Relaxed structures: Fm-3m ZrN(100) on I4/mmm SrO2(001)

5 cells of ZrN(100) on 4 of SrO2(001), with [031] along [100]; the film is strained by −2.5% and −2.5% in the plane and +0.9% along its normal. The learned potential PET-MAD placed the film on the substrate, for up to three pairs of terminations. DFT then relaxed up to 6 Å on each side of the interface, with the rest of the substrate held and the rest of the film rigid, and the same atoms of each slab alone.

The interface (30 N, 48 O, 24 Sr and 30 Zr atoms), relaxed in r2SCAN+rVV10:
132
Lattice="7.0633 0 0 0 7.0633 0 0 0 48" pbc="T T F"
O 3.528 3.525 7.396
O 7.059 3.525 7.396
O 3.528 7.056 7.396
O 7.059 7.056 7.396
Sr 1.762 1.759 8.194
Sr 5.294 1.759 8.194
Sr 1.762 5.291 8.194
Sr 5.294 5.291 8.194
O 3.528 3.525 8.904
O 7.06 3.525 8.904
O 3.528 7.057 8.904
O 7.06 7.057 8.904
O 1.756 1.771 10.748
O 5.288 1.771 10.748
O 1.756 5.303 10.748
O 5.288 5.303 10.748
Sr 3.527 0.001 11.499
Sr 7.059 0.001 11.499
Sr 3.527 3.532 11.499
Sr 7.059 3.532 11.499
O 1.766 1.766 12.239
O 5.298 1.766 12.239
O 1.766 5.298 12.239
O 5.298 5.298 12.239
O 0 0 14.061
O 3.532 0 14.061
O 0 3.532 14.061
O 3.532 3.532 14.061
Sr 1.766 1.766 14.81
Sr 5.298 1.766 14.81
Sr 1.766 5.298 14.81
Sr 5.298 5.298 14.81
O 0 0 15.559
O 3.532 0 15.559
O 0 3.532 15.559
O 3.532 3.532 15.559
O 1.766 1.766 17.382
O 5.298 1.766 17.382
O 1.766 5.298 17.382
O 5.298 5.298 17.382
Sr 0 0 18.131
Sr 3.532 0 18.131
Sr 0 3.532 18.131
Sr 3.532 3.532 18.131
O 1.766 1.766 18.88
O 5.298 1.766 18.88
O 1.766 5.298 18.88
O 5.298 5.298 18.88
O 0 0 20.702
O 3.532 0 20.702
O 0 3.532 20.702
O 3.532 3.532 20.702
Sr 1.769 5.287 21.214
Sr 5.292 1.774 21.535
Sr 1.766 1.78 21.598
Sr 5.278 5.298 21.63
O 0.066 3.628 22.181
O 3.457 3.611 22.189
O 0.087 6.96 22.163
O 3.434 6.98 22.177
O 5.314 1.745 24.033
O 1.758 1.778 24.072
O 5.244 5.352 24.176
Sr 6.987 0.02 24.514
Sr 3.556 0.177 24.6
Sr 7.033 3.376 24.636
Sr 3.717 3.451 24.762
O 1.804 5.253 25.249
O 1.767 4.936 26.637
O 3.284 1.719 26.677
O 5.66 3.689 26.675
O 7.056 0.785 26.774
Zr 3.076 1.961 28.472
Zr 5.864 3.438 28.46
Zr 0.208 0.611 28.563
Zr 1.667 4.839 28.565
N 5.16 1.288 29.03
N 0.953 2.747 28.958
N 3.753 4.141 28.979
N 6.589 5.537 28.984
Zr 4.485 6.244 28.993
N 2.369 6.931 28.984
N 4.472 6.243 31.131
N 0.237 0.598 31.212
Zr 5.189 1.331 31.216
N 3.053 2.009 31.219
Zr 0.94 2.717 31.153
N 5.888 3.423 31.219
Zr 3.754 4.095 31.209
N 1.649 4.831 31.155
Zr 6.617 5.523 31.211
Zr 2.33 6.969 31.215
Zr 0.234 0.597 33.544
N 5.178 1.303 33.544
Zr 3.059 2.009 33.544
N 0.94 2.716 33.544
Zr 5.884 3.422 33.544
N 3.765 4.128 33.544
Zr 1.646 4.835 33.544
N 6.591 5.541 33.544
Zr 4.471 6.247 33.544
N 2.353 6.954 33.544
N 0.234 0.597 35.856
Zr 5.178 1.303 35.856
N 3.059 2.009 35.856
Zr 0.94 2.716 35.856
N 5.884 3.422 35.856
Zr 3.765 4.128 35.856
N 1.646 4.835 35.856
Zr 6.591 5.541 35.856
N 4.471 6.247 35.856
Zr 2.353 6.954 35.856
Zr 0.232 0.595 38.15
N 5.178 1.302 38.183
Zr 3.057 2.008 38.15
N 0.94 2.715 38.183
Zr 5.883 3.421 38.15
N 3.765 4.127 38.183
Zr 1.645 4.833 38.15
N 6.59 5.54 38.183
Zr 4.47 6.246 38.15
N 2.352 6.953 38.183
Zr 5.178 1.304 40.356
Zr 0.94 2.716 40.356
Zr 3.765 4.129 40.356
Zr 6.59 5.542 40.356
Zr 2.352 6.954 40.356
N 0.234 0.598 40.582
N 3.06 2.011 40.582
N 5.885 3.423 40.582
N 1.647 4.836 40.582
N 4.472 6.249 40.582

The strained slab of Fm-3m ZrN(100) alone (30 N and 30 Zr atoms), relaxed in r2SCAN+rVV10:
60
Lattice="7.0633 0 0 0 7.0633 0 0 0 25.6" pbc="T T F"
N 5.164 1.32 6.965
N 0.926 2.733 6.965
N 3.751 4.145 6.965
N 6.577 5.558 6.965
N 2.338 6.971 6.965
Zr 0.219 0.614 7.121
Zr 3.045 2.026 7.121
Zr 5.87 3.439 7.121
Zr 1.632 4.852 7.121
Zr 4.457 6.264 7.121
N 0.219 0.614 9.314
Zr 5.164 1.32 9.348
N 3.045 2.026 9.314
Zr 0.926 2.733 9.348
N 5.87 3.439 9.314
Zr 3.751 4.145 9.348
N 1.632 4.852 9.314
Zr 6.576 5.558 9.348
N 4.457 6.264 9.314
Zr 2.339 6.971 9.348
Zr 0.219 0.614 11.645
N 5.164 1.32 11.645
Zr 3.045 2.026 11.645
N 0.926 2.733 11.645
Zr 5.87 3.439 11.645
N 3.751 4.145 11.645
Zr 1.632 4.852 11.645
N 6.576 5.558 11.645
Zr 4.457 6.264 11.645
N 2.338 6.971 11.645
N 0.219 0.614 13.956
Zr 5.164 1.32 13.956
N 3.045 2.026 13.956
Zr 0.926 2.733 13.956
N 5.87 3.439 13.956
Zr 3.751 4.145 13.956
N 1.632 4.852 13.956
Zr 6.576 5.558 13.956
N 4.457 6.264 13.956
Zr 2.338 6.971 13.956
Zr 0.218 0.612 16.25
N 5.164 1.319 16.283
Zr 3.043 2.025 16.25
N 0.926 2.732 16.283
Zr 5.868 3.438 16.25
N 3.751 4.144 16.283
Zr 1.63 4.85 16.25
N 6.576 5.557 16.283
Zr 4.456 6.263 16.25
N 2.338 6.97 16.283
Zr 5.164 1.321 18.456
Zr 0.926 2.733 18.456
Zr 3.751 4.146 18.456
Zr 6.576 5.559 18.456
Zr 2.338 6.971 18.456
N 0.22 0.615 18.682
N 3.046 2.028 18.682
N 5.871 3.44 18.682
N 1.633 4.853 18.682
N 4.458 6.266 18.682
